Relaxed structures: F-43m CuBr(111)A on R-3c Al2O3(0001)

4 cells of CuBr(111)A on 3 of Al2O3(0001), with [01-1] along [10-10]; the film is strained by +3.4% and +3.4% in the plane and −3.2% along its normal. The learned potential PET-MAD placed the film on the substrate, for up to three pairs of terminations. DFT then relaxed up to 6 Å on each side of the interface, with the rest of the substrate held and the rest of the film rigid, and the same atoms of each slab alone.

The interface (48 Al, 28 Br, 28 Cu and 72 O atoms), relaxed in r2SCAN+rVV10:
176
Lattice="0 8.2256 0 -7.1236 -4.1128 0 0 0 50.4" pbc="T T F"
Al -2.374 -1.37 6.605
Al -4.748 2.742 6.605
Al 0.001 2.742 6.605
O -6.32 -2.845 6.798
O -4.053 -1.332 6.797
O -6.249 0.062 6.797
O -1.5 0.062 6.797
O -3.945 1.268 6.798
O -6.427 2.781 6.797
O -1.678 2.781 6.797
O -3.874 4.175 6.797
O -1.571 5.381 6.798
Al -2.374 1.37 7.68
Al -4.749 5.483 7.68
Al 0 5.483 7.68
Al -4.749 0 7.944
Al 0 0 7.944
Al -2.374 4.112 7.944
O -5.489 -1.463 8.944
O -3.112 0.089 8.944
O -5.646 1.371 8.945
O -0.896 1.371 8.945
O -3.115 2.649 8.944
O -5.486 4.202 8.944
O -0.737 4.202 8.944
O -3.271 5.484 8.945
O -0.74 6.762 8.944
Al -4.749 2.741 9.819
Al 0 2.741 9.819
Al -2.374 6.854 9.819
Al -4.749 -2.742 10.276
Al -2.375 1.371 10.276
Al 0 5.484 10.276
O -6.396 -2.631 11.121
O -3.829 -1.371 11.121
O -6.396 -0.111 11.121
O -1.647 -0.111 11.121
O -4.022 1.482 11.121
O -6.203 2.742 11.121
O -1.454 2.742 11.121
O -4.022 4.001 11.121
O -1.647 5.595 11.121
Al -4.749 0 11.959
Al 0 0 11.959
Al -2.374 4.113 11.959
Al -2.374 -1.371 12.442
Al -4.749 2.742 12.442
Al 0 2.742 12.442
O -5.476 -1.259 13.28
O -3.295 0 13.28
O -5.476 1.26 13.28
O -0.727 1.259 13.28
O -3.102 2.853 13.28
O -5.669 4.113 13.28
O -0.92 4.113 13.28
O -3.102 5.372 13.28
O -0.727 6.966 13.28
Al -4.749 -2.742 14.118
Al -2.374 1.371 14.118
Al 0 5.484 14.118
Al -4.749 0 14.601
Al 0 0 14.601
Al -2.374 4.113 14.601
O -6.203 -2.742 15.439
O -4.022 -1.482 15.439
O -6.396 0.111 15.439
O -1.647 0.111 15.439
O -3.829 1.371 15.439
O -6.396 2.63 15.439
O -1.647 2.631 15.439
O -4.022 4.224 15.439
O -1.454 5.484 15.439
Al -2.374 -1.371 16.277
Al -4.749 2.742 16.277
Al 0 2.742 16.277
Al -4.749 -2.742 16.759
Al -2.374 1.371 16.759
Al 0 5.484 16.759
O -5.669 -1.371 17.598
O -3.102 -0.111 17.598
O -5.476 1.482 17.598
O -0.727 1.482 17.598
O -3.295 2.742 17.598
O -5.476 4.001 17.598
O -0.727 4.001 17.598
O -3.102 5.595 17.598
O -0.92 6.855 17.598
Al -4.749 0.002 18.419
Al -7.118 4.111 18.438
Al -2.38 4.11 18.439
Al -2.372 -1.368 18.911
Al -4.75 2.739 18.925
Al -0.006 2.743 18.909
O -6.391 -2.852 19.743
O -6.222 0.014 19.733
O -4.007 -1.281 19.766
O -1.494 -0.01 19.826
O -3.994 1.264 19.759
O -6.409 2.838 19.773
O -1.65 2.841 19.764
O -3.839 4.129 19.761
O -1.638 5.406 19.81
Al -4.769 -2.749 20.714
Al -7.106 1.352 20.756
Al -2.378 1.404 20.784
Al -7.105 -4.087 21.04
Al -4.773 0.008 20.981
Al -2.371 4.09 21.044
O -5.47 -1.417 21.832
O -5.614 1.317 21.877
O -0.861 1.338 21.919
O -3.113 2.707 21.923
O -5.525 4.213 21.909
O -0.788 4.198 21.915
O -3.256 5.436 21.936
O -3.229 0.104 21.968
O -0.668 6.829 21.995
Al -2.364 -1.35 22.209
Al -7.105 -1.365 22.333
Al -4.772 2.732 22.377
Cu -3.955 5.561 23.881
Cu -3.869 -0.025 24.023
Cu -0.525 6.628 24.085
Br -5.731 -1.369 24.816
Br -5.243 2.573 24.798
Br -1.706 0.484 24.917
Br -1.891 4.767 24.908
Cu -5.655 -1.435 27.306
Cu -2.041 0.508 27.277
Cu -2.061 4.786 27.287
Cu -5.473 2.665 27.664
Br -6.734 -3.526 27.999
Br -3.289 -1.451 28.012
Br -6.765 0.647 27.996
Br -3.094 2.644 28
Cu -6.756 -3.514 30.453
Cu -3.194 -1.458 30.453
Cu -6.756 0.598 30.453
Cu -3.194 2.655 30.453
Br -4.38 0.6 31.141
Br -0.818 2.656 31.141
Br -4.38 4.713 31.141
Br -0.818 6.769 31.141
Cu -4.381 0.598 33.595
Cu -0.819 2.655 33.595
Cu -4.381 4.711 33.595
Cu -0.819 6.768 33.595
Br -5.567 -1.456 34.284
Br -2.006 0.6 34.284
Br -5.567 2.656 34.284
Br -2.006 4.713 34.284
Cu -5.568 -1.458 36.737
Cu -2.007 0.598 36.737
Cu -5.568 2.655 36.737
Cu -2.007 4.711 36.737
Br -6.755 -3.513 37.426
Br -3.193 -1.456 37.426
Br -6.755 0.6 37.426
Br -3.193 2.656 37.426
Cu -6.756 -3.514 39.88
Cu -3.194 -1.458 39.88
Cu -6.756 0.598 39.88
Cu -3.194 2.655 39.88
Br -4.38 0.604 40.455
Br -0.822 2.634 40.507
Br -4.386 4.7 40.495
Br -0.818 6.782 40.461
Cu -7.042 -0.214 42.427
Cu -4.525 0.441 42.94
Cu -4.531 4.55 42.942
Cu -0.63 6.318 42.859
Cu -3.103 -1.631 43.39
Br -2.085 0.49 43.515
Br -5.559 2.526 43.745
Br -2.045 4.458 43.701
Br -5.608 -1.638 43.816

The strained slab of F-43m CuBr(111)A alone (28 Br and 28 Cu atoms), relaxed in r2SCAN+rVV10:
56
Lattice="0 8.2256 0 -7.1236 -4.1128 0 0 0 33.6" pbc="T T F"
Br -5.752 -1.693 7.213
Br -1.925 4.322 7.244
Br -1.897 0.316 7.38
Br -5.505 2.262 7.37
Cu -4.261 0.154 7.706
Cu -3.588 5.862 7.782
Cu -0.826 6.402 7.791
Cu -5.345 -1.399 9.567
Cu -6.079 2.724 9.633
Cu -2.042 4.894 9.612
Cu -2.132 0.909 9.702
Br -6.8 -3.4 10.531
Br -6.789 0.526 10.55
Br -3.287 2.816 10.544
Br -3.136 -1.35 10.605
Cu -6.788 -3.507 13.002
Cu -3.226 -1.451 13.002
Cu -6.788 0.605 13.002
Cu -3.226 2.662 13.002
Br -4.412 0.607 13.691
Br -0.85 2.664 13.691
Br -4.412 4.72 13.691
Br -0.85 6.776 13.691
Cu -4.413 0.606 16.145
Cu -0.851 2.662 16.145
Cu -4.413 4.718 16.145
Cu -0.851 6.775 16.145
Br -5.599 -1.449 16.833
Br -2.038 0.607 16.833
Br -5.599 2.664 16.833
Br -2.038 4.72 16.833
Cu -5.6 -1.451 19.287
Cu -2.038 0.606 19.287
Cu -5.6 2.662 19.287
Cu -2.038 4.718 19.287
Br -6.787 -3.506 19.976
Br -3.225 -1.449 19.976
Br -6.787 0.607 19.976
Br -3.225 2.664 19.976
Cu -6.788 -3.507 22.429
Cu -3.226 -1.451 22.429
Cu -6.788 0.605 22.429
Cu -3.226 2.662 22.429
Br -4.412 0.611 23.004
Br -4.418 4.707 23.045
Br -0.85 6.79 23.01
Br -0.854 2.641 23.056
Cu -7.074 -0.206 24.977
Cu -0.662 6.326 25.409
Cu -4.557 0.449 25.49
Cu -4.562 4.557 25.491
Cu -3.135 -1.623 25.94
Br -2.117 0.497 26.065
Br -5.591 2.533 26.294
Br -2.076 4.466 26.25
Br -5.64 -1.63 26.366

The interface (48 Al, 28 Br, 28 Cu and 72 O atoms), relaxed in r2SCAN+rVV10:
176
Lattice="0 8.2256 0 -7.1236 -4.1128 0 0 0 53.76" pbc="T T F"
Al -2.374 -1.37 6.977
Al -4.748 2.742 6.977
Al 0.001 2.742 6.977
O -6.32 -2.845 7.17
O -4.053 -1.332 7.169
O -6.249 0.062 7.169
O -1.5 0.062 7.169
O -3.945 1.268 7.17
O -6.427 2.781 7.169
O -1.678 2.781 7.169
O -3.874 4.175 7.169
O -1.571 5.381 7.17
Al -2.374 1.37 8.052
Al -4.749 5.483 8.052
Al 0 5.483 8.052
Al -4.749 0 8.315
Al 0 0 8.315
Al -2.374 4.112 8.315
O -5.489 -1.463 9.315
O -3.112 0.089 9.316
O -5.646 1.371 9.317
O -0.896 1.371 9.317
O -3.115 2.649 9.315
O -5.486 4.202 9.316
O -0.737 4.202 9.316
O -3.271 5.484 9.317
O -0.74 6.762 9.315
Al -4.749 2.741 10.191
Al 0 2.741 10.191
Al -2.374 6.854 10.191
Al -4.749 -2.742 10.648
Al -2.375 1.371 10.648
Al 0 5.484 10.648
O -6.396 -2.631 11.493
O -3.829 -1.371 11.493
O -6.396 -0.111 11.493
O -1.647 -0.111 11.493
O -4.022 1.482 11.493
O -6.203 2.742 11.493
O -1.454 2.742 11.493
O -4.022 4.001 11.493
O -1.647 5.595 11.493
Al -4.749 0 12.331
Al 0 0 12.331
Al -2.374 4.113 12.331
Al -2.374 -1.371 12.814
Al -4.749 2.742 12.814
Al 0 2.742 12.814
O -5.476 -1.259 13.652
O -3.295 0 13.652
O -5.476 1.26 13.652
O -0.727 1.259 13.652
O -3.102 2.853 13.652
O -5.669 4.113 13.652
O -0.92 4.113 13.652
O -3.102 5.372 13.652
O -0.727 6.966 13.652
Al -4.749 -2.742 14.49
Al -2.374 1.371 14.49
Al 0 5.484 14.49
Al -4.749 0 14.973
Al 0 0 14.973
Al -2.374 4.113 14.973
O -6.203 -2.742 15.811
O -4.022 -1.482 15.811
O -6.396 0.111 15.811
O -1.647 0.111 15.811
O -3.829 1.371 15.811
O -6.396 2.63 15.811
O -1.647 2.631 15.811
O -4.022 4.224 15.811
O -1.454 5.484 15.811
Al -2.374 -1.371 16.649
Al -4.749 2.742 16.649
Al 0 2.742 16.649
Al -4.749 -2.742 17.131
Al -2.374 1.371 17.131
Al 0 5.484 17.131
O -5.669 -1.371 17.969
O -3.102 -0.111 17.969
O -5.476 1.482 17.969
O -0.727 1.482 17.969
O -3.295 2.742 17.969
O -5.476 4.001 17.969
O -0.727 4.001 17.969
O -3.102 5.595 17.969
O -0.92 6.855 17.969
Al -4.746 0.006 18.82
Al -7.121 4.106 18.823
Al -2.381 4.113 18.821
Al -2.375 -1.371 19.26
Al -4.749 2.741 19.292
Al 0 2.741 19.259
O -4.01 1.261 20.129
O -6.398 2.844 20.134
O -3.841 4.121 20.134
O -6.391 -2.824 20.165
O -3.995 -1.286 20.169
O -6.233 -0.012 20.157
O -1.489 -0.01 20.167
O -1.624 2.834 20.157
O -1.64 5.408 20.166
Al -7.112 1.384 21.162
Al -2.392 1.376 21.161
Al -4.745 5.466 21.17
Al -4.749 0.014 21.424
Al -7.11 4.105 21.431
Al -2.388 4.107 21.425
O -5.439 -1.409 22.304
Al -2.376 -1.371 22.321
O -3.187 0.111 22.315
O -5.614 1.33 22.27
O -0.877 1.302 22.303
O -3.095 2.7 22.271
Al -0.002 2.745 22.329
O -5.543 4.198 22.301
O -0.811 4.224 22.299
O -3.252 5.411 22.319
O -0.689 6.817 22.314
Al -4.749 2.738 22.693
Br -4.609 2.403 25.198
Cu -5.342 4.156 26.407
Br -6.212 -2.238 27.551
Br -2.787 -0.208 27.667
Br -2.765 3.867 27.783
Br -6.696 1.816 27.948
Cu -1.49 1.836 27.938
Cu -5.114 0.04 28.169
Cu -1.789 5.861 28.917
Cu -5.528 -2.068 29.892
Cu -1.785 0.052 29.854
Cu -1.839 3.48 29.926
Cu -5.53 1.841 29.998
Br -6.767 4.021 30.917
Br -3.318 6.058 30.89
Br -6.869 -0.278 30.985
Br -3.355 1.786 30.959
Cu -6.905 -0.211 33.391
Cu -3.343 1.845 33.391
Cu -6.905 3.901 33.391
Cu -3.343 5.958 33.391
Br -4.529 -0.21 34.08
Br -0.968 1.846 34.08
Br -4.529 3.903 34.08
Br -0.968 5.959 34.08
Cu -4.53 -0.211 36.534
Cu -0.969 1.845 36.534
Cu -4.53 3.901 36.534
Cu -0.969 5.958 36.534
Br -5.717 -2.266 37.222
Br -2.155 -0.21 37.222
Br -5.717 1.846 37.222
Br -2.155 3.903 37.222
Cu -5.718 -2.268 39.676
Cu -2.156 -0.212 39.676
Cu -5.718 1.845 39.676
Cu -2.156 3.901 39.676
Br -6.904 -0.21 40.365
Br -3.342 1.847 40.365
Br -6.904 3.903 40.365
Br -3.342 5.959 40.365
Cu -6.934 -0.248 42.8
Cu -3.297 1.854 42.8
Cu -6.942 3.965 42.798
Cu -3.348 5.959 43.356
Br -4.572 -0.14 43.464
Br -0.977 1.857 43.484
Br -4.578 3.842 43.465
Br -0.9 5.968 43.459
Cu -4.092 -0.991 45.689
Cu -4.07 4.687 45.684
Cu -1.879 5.973 45.679
Cu -0.973 1.861 45.925
Br -2.131 -0.129 46.748
Br -5.799 -2.275 46.752
Br -2.109 3.85 46.764

The strained slab of F-43m CuBr(111)A alone (28 Br and 28 Cu atoms), relaxed in r2SCAN+rVV10:
56
Lattice="0 8.2256 0 -7.1236 -4.1128 0 0 0 35.84" pbc="T T F"
Br -4.772 3.288 6.918
Cu -5.484 4.521 8.589
Br -2.7 -0.269 9.935
Br -6.364 -2.157 10.029
Br -2.822 3.912 9.976
Br -6.268 1.886 10.052
Cu -5.043 -0.129 10.534
Cu -1.648 1.868 10.468
Cu -1.456 5.807 10.511
Cu -1.807 -0.252 12.171
Cu -1.963 3.856 12.192
Cu -5.49 -2.096 12.308
Cu -5.479 1.743 12.293
Br -6.902 -0.206 13.219
Br -3.255 1.809 13.185
Br -6.752 3.942 13.168
Br -3.256 6.003 13.176
Cu -6.884 -0.199 15.631
Cu -3.322 1.857 15.631
Cu -6.884 3.913 15.631
Cu -3.322 5.97 15.631
Br -4.508 -0.198 16.32
Br -0.947 1.859 16.32
Br -4.508 3.915 16.32
Br -0.947 5.971 16.32
Cu -4.509 -0.2 18.774
Cu -0.948 1.857 18.774
Cu -4.509 3.913 18.774
Cu -0.948 5.97 18.774
Br -5.696 -2.254 19.462
Br -2.134 -0.198 19.462
Br -5.696 1.858 19.462
Br -2.134 3.915 19.462
Cu -5.697 -2.256 21.916
Cu -2.135 -0.199 21.916
Cu -5.697 1.857 21.916
Cu -2.135 3.913 21.916
Br -6.883 -0.198 22.605
Br -3.321 1.858 22.605
Br -6.883 3.915 22.605
Br -3.321 5.971 22.605
Cu -6.912 -0.236 25.04
Cu -3.276 1.866 25.04
Cu -6.921 3.977 25.038
Cu -3.327 5.972 25.596
Br -4.55 -0.128 25.704
Br -0.955 1.869 25.724
Br -4.557 3.854 25.705
Br -0.879 5.98 25.699
Cu -4.07 -0.979 27.929
Cu -4.048 4.699 27.924
Cu -1.857 5.985 27.919
Cu -0.952 1.873 28.165
Br -5.778 -2.263 28.992
Br -2.109 -0.117 28.988
Br -2.088 3.862 29.004
